Relaxed structures from a DFT study of Si3H8 adsorbed on Si-terminated tetragonal WSi2(112)

They can include metastable forms and reference structures, such as a clean host or a free molecule. Learned potentials proposed many of the starting structures, and made any amorphous part.

A slab (H8Si63W24), relaxed in rev-vdW-DF2 with the first 48 atoms held:
95
Lattice="12.8777 0 0 -3.2607 9.6582 0 0 0 27.5" pbc="T T F"
Si 3.079 3.092 6
Si 9.518 3.092 6
Si -0.154 6.311 6
Si 6.285 6.311 6
Si 3.051 9.531 6
Si 9.49 9.531 6
Si 5.51 2.3 6.67
Si 11.949 2.3 6.67
Si 2.276 5.519 6.67
Si 8.715 5.519 6.67
Si -0.957 8.739 6.67
Si 5.482 8.739 6.67
W 1.479 1.485 7.322
W 7.918 1.485 7.322
W 4.685 4.705 7.322
W 11.124 4.705 7.322
W 1.451 7.924 7.322
W 7.89 7.924 7.322
Si 3.887 0.671 7.973
Si 10.326 0.671 7.973
Si 0.654 3.89 7.973
Si 7.093 3.89 7.973
Si 3.86 7.109 7.973
Si 10.299 7.109 7.973
Si 3.085 3.098 8.643
Si 9.524 3.098 8.643
Si -0.148 6.317 8.643
Si 6.29 6.317 8.643
Si 3.057 9.537 8.643
Si 9.496 9.537 8.643
W 5.493 2.283 9.294
W 11.932 2.283 9.294
W 2.26 5.503 9.294
W 8.699 5.503 9.294
W -0.973 8.722 9.294
W 5.465 8.722 9.294
Si 1.462 1.468 9.946
Si 7.901 1.468 9.946
Si 4.668 4.688 9.946
Si 11.107 4.688 9.946
Si 1.435 7.907 9.946
Si 7.874 7.907 9.946
Si 3.893 0.676 10.616
Si 10.332 0.676 10.616
Si 0.66 3.896 10.616
Si 7.099 3.896 10.616
Si 3.866 7.115 10.616
Si 10.304 7.115 10.616
W 3.076 3.089 11.272
W 9.515 3.091 11.273
W -0.156 6.308 11.271
W 6.282 6.308 11.272
W 3.048 9.528 11.272
W 9.49 9.527 11.279
Si 5.505 2.299 11.883
Si 11.941 2.303 11.864
Si 2.271 5.52 11.88
Si 8.709 5.518 11.883
Si -0.96 8.735 11.883
Si 5.473 8.738 11.873
Si 1.473 1.455 12.751
Si 7.902 1.455 12.764
Si 4.671 4.674 12.762
Si 11.11 4.677 12.758
Si 1.438 7.893 12.765
Si 7.878 7.891 12.76
W 3.916 0.704 13.18
W 10.354 0.703 13.168
W 0.685 3.924 13.178
W 7.123 3.924 13.176
W 3.89 7.143 13.18
W 10.331 7.14 13.178
Si 9.525 3.044 13.891
Si 3.087 3.05 13.888
Si -0.145 6.269 13.887
Si 6.296 6.267 13.89
Si 3.059 9.492 13.889
Si 9.491 9.48 13.897
Si -0.719 2.201 14.351
Si 5.705 2.222 14.391
Si 2.482 5.43 14.386
Si 8.926 5.42 14.391
Si 5.694 8.649 14.365
Si -0.756 8.651 14.39
H 8.284 2.086 16.413
H 7.939 7.79 16.363
H 11.68 1.87 16.596
H 4.855 9.472 17.254
H -2.83 8.427 17.413
Si 8.695 1.168 17.521
Si 8.559 8.48 17.536
Si 11.042 1.031 17.692
H 8.124 1.682 18.804
H 8.152 7.754 18.779
H 11.494 1.629 18.99

A slab (H8Si63W24), relaxed in rev-vdW-DF2 with the first 48 atoms held:
95
Lattice="12.8777 0 0 -3.2607 9.6582 0 0 0 27.5" pbc="T T F"
Si 3.079 3.092 6
Si 9.518 3.092 6
Si -0.154 6.311 6
Si 6.285 6.311 6
Si 3.051 9.531 6
Si 9.49 9.531 6
Si 5.51 2.3 6.67
Si 11.949 2.3 6.67
Si 2.276 5.519 6.67
Si 8.715 5.519 6.67
Si -0.957 8.739 6.67
Si 5.482 8.739 6.67
W 1.479 1.485 7.322
W 7.918 1.485 7.322
W 4.685 4.705 7.322
W 11.124 4.705 7.322
W 1.451 7.924 7.322
W 7.89 7.924 7.322
Si 3.887 0.671 7.973
Si 10.326 0.671 7.973
Si 0.654 3.89 7.973
Si 7.093 3.89 7.973
Si 3.86 7.109 7.973
Si 10.299 7.109 7.973
Si 3.085 3.098 8.643
Si 9.524 3.098 8.643
Si -0.148 6.317 8.643
Si 6.29 6.317 8.643
Si 3.057 9.537 8.643
Si 9.496 9.537 8.643
W 5.493 2.283 9.294
W 11.932 2.283 9.294
W 2.26 5.503 9.294
W 8.699 5.503 9.294
W -0.973 8.722 9.294
W 5.465 8.722 9.294
Si 1.462 1.468 9.946
Si 7.901 1.468 9.946
Si 4.668 4.688 9.946
Si 11.107 4.688 9.946
Si 1.435 7.907 9.946
Si 7.874 7.907 9.946
Si 3.893 0.676 10.616
Si 10.332 0.676 10.616
Si 0.66 3.896 10.616
Si 7.099 3.896 10.616
Si 3.866 7.115 10.616
Si 10.304 7.115 10.616
W 3.076 3.09 11.272
W 9.517 3.088 11.27
W -0.157 6.309 11.271
W 6.282 6.309 11.272
W 3.049 9.528 11.272
W 9.489 9.528 11.271
Si 5.503 2.301 11.875
Si 11.944 2.298 11.882
Si 2.271 5.518 11.881
Si 8.71 5.52 11.878
Si -0.963 8.738 11.881
Si 5.479 8.737 11.876
Si 1.465 1.455 12.764
Si 7.904 1.455 12.757
Si 4.67 4.676 12.768
Si 11.112 4.673 12.758
Si 1.436 7.894 12.76
Si 7.877 7.892 12.77
W 3.917 0.704 13.178
W 10.356 0.703 13.178
W 0.684 3.923 13.179
W 7.127 3.923 13.171
W 3.889 7.144 13.175
W 10.329 7.143 13.177
Si 9.525 3.044 13.887
Si 3.089 3.055 13.889
Si -0.147 6.271 13.887
Si 6.292 6.269 13.887
Si 3.057 9.487 13.89
Si 9.5 9.49 13.888
Si -0.73 2.214 14.391
Si 5.714 2.213 14.367
Si 2.467 5.444 14.388
Si 8.934 5.418 14.378
Si -0.757 8.654 14.389
Si 5.663 8.666 14.376
H 4.829 4.692 16.248
H 7.877 6.907 16.842
H 8.294 3.153 16.854
H 6.465 1.665 17.436
H 5.75 7.955 17.368
Si 5.59 4.761 17.537
Si 6.676 6.836 17.734
Si 7.11 2.979 17.75
H 4.591 4.659 18.651
H 7.128 7.031 19.147
H 7.594 2.939 19.165

A slab (H8Si63W24), relaxed in rev-vdW-DF2 with the first 48 atoms held:
95
Lattice="12.8777 0 0 -3.2607 9.6582 0 0 0 27.5" pbc="T T F"
Si 3.079 3.092 6
Si 9.518 3.092 6
Si -0.154 6.311 6
Si 6.285 6.311 6
Si 3.051 9.531 6
Si 9.49 9.531 6
Si 5.51 2.3 6.67
Si 11.949 2.3 6.67
Si 2.276 5.519 6.67
Si 8.715 5.519 6.67
Si -0.957 8.739 6.67
Si 5.482 8.739 6.67
W 1.479 1.485 7.322
W 7.918 1.485 7.322
W 4.685 4.705 7.322
W 11.124 4.705 7.322
W 1.451 7.924 7.322
W 7.89 7.924 7.322
Si 3.887 0.671 7.973
Si 10.326 0.671 7.973
Si 0.654 3.89 7.973
Si 7.093 3.89 7.973
Si 3.86 7.109 7.973
Si 10.299 7.109 7.973
Si 3.085 3.098 8.643
Si 9.524 3.098 8.643
Si -0.148 6.317 8.643
Si 6.29 6.317 8.643
Si 3.057 9.537 8.643
Si 9.496 9.537 8.643
W 5.493 2.283 9.294
W 11.932 2.283 9.294
W 2.26 5.503 9.294
W 8.699 5.503 9.294
W -0.973 8.722 9.294
W 5.465 8.722 9.294
Si 1.462 1.468 9.946
Si 7.901 1.468 9.946
Si 4.668 4.688 9.946
Si 11.107 4.688 9.946
Si 1.435 7.907 9.946
Si 7.874 7.907 9.946
Si 3.893 0.676 10.616
Si 10.332 0.676 10.616
Si 0.66 3.896 10.616
Si 7.099 3.896 10.616
Si 3.866 7.115 10.616
Si 10.304 7.115 10.616
W 3.078 3.09 11.271
W 9.515 3.09 11.273
W -0.156 6.309 11.269
W 6.282 6.309 11.27
W 3.05 9.528 11.27
W 9.488 9.529 11.272
Si 5.505 2.299 11.882
Si 11.943 2.3 11.878
Si 2.273 5.518 11.881
Si 8.71 5.519 11.881
Si -0.962 8.739 11.88
Si 5.477 8.738 11.882
Si 1.466 1.456 12.767
Si 7.903 1.456 12.765
Si 4.67 4.675 12.764
Si 11.108 4.677 12.765
Si 1.438 7.894 12.76
Si 7.875 7.895 12.762
W 3.919 0.702 13.175
W 10.355 0.703 13.173
W 0.685 3.926 13.169
W 7.122 3.923 13.179
W 3.889 7.142 13.18
W 10.328 7.144 13.175
Si 3.084 3.052 13.891
Si 9.527 3.053 13.891
Si -0.148 6.269 13.886
Si 6.292 6.274 13.885
Si 3.061 9.493 13.885
Si 9.495 9.492 13.891
Si -0.739 2.226 14.38
Si 5.694 2.224 14.39
Si 2.459 5.441 14.388
Si 8.902 5.448 14.388
Si -0.758 8.651 14.384
Si 5.676 8.664 14.391
H 1.925 1.929 16.321
H -1.58 5.09 16.362
H 10.922 1.761 17.091
H 0.705 5.067 17.185
H -2.226 9.5 17.203
Si 1.211 1.303 17.478
Si -0.706 4.682 17.506
Si 12.032 2.362 17.9
H 2.079 1.453 18.688
H -1.134 5.444 18.72
H 11.692 2.13 19.343

A slab (H8Si63W24), relaxed in rev-vdW-DF2 with the first 48 atoms held:
95
Lattice="12.8777 0 0 -3.2607 9.6582 0 0 0 27.5" pbc="T T F"
Si 3.079 3.092 6
Si 9.518 3.092 6
Si -0.154 6.311 6
Si 6.285 6.311 6
Si 3.051 9.531 6
Si 9.49 9.531 6
Si 5.51 2.3 6.67
Si 11.949 2.3 6.67
Si 2.276 5.519 6.67
Si 8.715 5.519 6.67
Si -0.957 8.739 6.67
Si 5.482 8.739 6.67
W 1.479 1.485 7.322
W 7.918 1.485 7.322
W 4.685 4.705 7.322
W 11.124 4.705 7.322
W 1.451 7.924 7.322
W 7.89 7.924 7.322
Si 3.887 0.671 7.973
Si 10.326 0.671 7.973
Si 0.654 3.89 7.973
Si 7.093 3.89 7.973
Si 3.86 7.109 7.973
Si 10.299 7.109 7.973
Si 3.085 3.098 8.643
Si 9.524 3.098 8.643
Si -0.148 6.317 8.643
Si 6.29 6.317 8.643
Si 3.057 9.537 8.643
Si 9.496 9.537 8.643
W 5.493 2.283 9.294
W 11.932 2.283 9.294
W 2.26 5.503 9.294
W 8.699 5.503 9.294
W -0.973 8.722 9.294
W 5.465 8.722 9.294
Si 1.462 1.468 9.946
Si 7.901 1.468 9.946
Si 4.668 4.688 9.946
Si 11.107 4.688 9.946
Si 1.435 7.907 9.946
Si 7.874 7.907 9.946
Si 3.893 0.676 10.616
Si 10.332 0.676 10.616
Si 0.66 3.896 10.616
Si 7.099 3.896 10.616
Si 3.866 7.115 10.616
Si 10.304 7.115 10.616
W 3.078 3.089 11.27
W 9.515 3.089 11.271
W -0.154 6.308 11.276
W 6.281 6.309 11.272
W 3.048 9.527 11.271
W 9.488 9.529 11.275
Si 5.504 2.301 11.881
Si 11.944 2.299 11.883
Si 2.273 5.515 11.883
Si 8.708 5.519 11.876
Si -0.965 8.742 11.865
Si 5.477 8.737 11.88
Si 1.446 7.894 12.747
Si 1.464 1.457 12.765
Si 7.903 1.456 12.761
Si 4.672 4.675 12.764
Si 11.109 4.673 12.761
Si 7.874 7.896 12.767
W 3.919 0.704 13.179
W 10.355 0.705 13.175
W 0.686 3.921 13.177
W 7.123 3.923 13.18
W 3.888 7.142 13.18
W 10.328 7.141 13.168
Si 3.09 3.051 13.886
Si 9.527 3.052 13.89
Si -0.151 6.259 13.893
Si 6.293 6.277 13.889
Si 3.058 9.491 13.887
Si 9.497 9.485 13.893
Si -0.737 2.217 14.392
Si 5.713 2.214 14.387
Si 2.472 5.433 14.392
Si 8.91 5.444 14.371
Si -0.737 8.631 14.352
Si 5.661 8.674 14.386
H -1.224 4.897 16.365
H 7.901 7.912 16.36
H -1.209 8.28 16.625
H 11.875 0.364 17.353
H 9.466 4.785 17.422
Si 8.61 8.535 17.519
Si 10.853 5.332 17.551
Si -2.089 7.683 17.711
H -1.404 4.753 18.783
H 7.862 8.194 18.768
H -1.499 8.123 19.017

A slab (H8Si63W24), relaxed in rev-vdW-DF2 with the first 48 atoms held:
95
Lattice="12.8777 0 0 -3.2607 9.6582 0 0 0 27.5" pbc="T T F"
Si 3.079 3.092 6
Si 9.518 3.092 6
Si -0.154 6.311 6
Si 6.285 6.311 6
Si 3.051 9.531 6
Si 9.49 9.531 6
Si 5.51 2.3 6.67
Si 11.949 2.3 6.67
Si 2.276 5.519 6.67
Si 8.715 5.519 6.67
Si -0.957 8.739 6.67
Si 5.482 8.739 6.67
W 1.479 1.485 7.322
W 7.918 1.485 7.322
W 4.685 4.705 7.322
W 11.124 4.705 7.322
W 1.451 7.924 7.322
W 7.89 7.924 7.322
Si 3.887 0.671 7.973
Si 10.326 0.671 7.973
Si 0.654 3.89 7.973
Si 7.093 3.89 7.973
Si 3.86 7.109 7.973
Si 10.299 7.109 7.973
Si 3.085 3.098 8.643
Si 9.524 3.098 8.643
Si -0.148 6.317 8.643
Si 6.29 6.317 8.643
Si 3.057 9.537 8.643
Si 9.496 9.537 8.643
W 5.493 2.283 9.294
W 11.932 2.283 9.294
W 2.26 5.503 9.294
W 8.699 5.503 9.294
W -0.973 8.722 9.294
W 5.465 8.722 9.294
Si 1.462 1.468 9.946
Si 7.901 1.468 9.946
Si 4.668 4.688 9.946
Si 11.107 4.688 9.946
Si 1.435 7.907 9.946
Si 7.874 7.907 9.946
Si 3.893 0.676 10.616
Si 10.332 0.676 10.616
Si 0.66 3.896 10.616
Si 7.099 3.896 10.616
Si 3.866 7.115 10.616
Si 10.304 7.115 10.616
W 3.078 3.089 11.27
W 9.515 3.089 11.272
W -0.154 6.308 11.276
W 6.281 6.309 11.272
W 3.048 9.527 11.271
W 9.488 9.529 11.275
Si 5.504 2.301 11.88
Si 11.944 2.299 11.883
Si 2.273 5.515 11.883
Si 8.708 5.518 11.876
Si -0.965 8.742 11.865
Si 5.477 8.737 11.88
Si 1.446 7.894 12.746
Si 1.464 1.457 12.766
Si 7.903 1.456 12.761
Si 4.672 4.675 12.764
Si 11.109 4.673 12.761
Si 7.874 7.895 12.767
W 3.919 0.703 13.179
W 10.355 0.705 13.175
W 0.686 3.921 13.177
W 7.123 3.923 13.18
W 3.888 7.142 13.18
W 10.328 7.141 13.168
Si 3.09 3.051 13.886
Si 9.527 3.052 13.89
Si -0.151 6.259 13.893
Si 6.293 6.277 13.889
Si 3.058 9.491 13.887
Si 9.496 9.486 13.893
Si -0.738 2.218 14.392
Si 5.714 2.213 14.387
Si 2.472 5.433 14.392
Si 8.911 5.443 14.372
Si -0.737 8.631 14.352
Si 5.662 8.674 14.386
H -1.219 4.907 16.357
H 7.908 7.911 16.356
H -1.205 8.289 16.62
H 11.874 0.363 17.353
H 9.488 4.783 17.445
Si 8.615 8.534 17.516
Si 10.873 5.339 17.553
Si -2.081 7.691 17.708
H -1.362 4.768 18.777
H 7.868 8.188 18.765
H -1.491 8.136 19.012
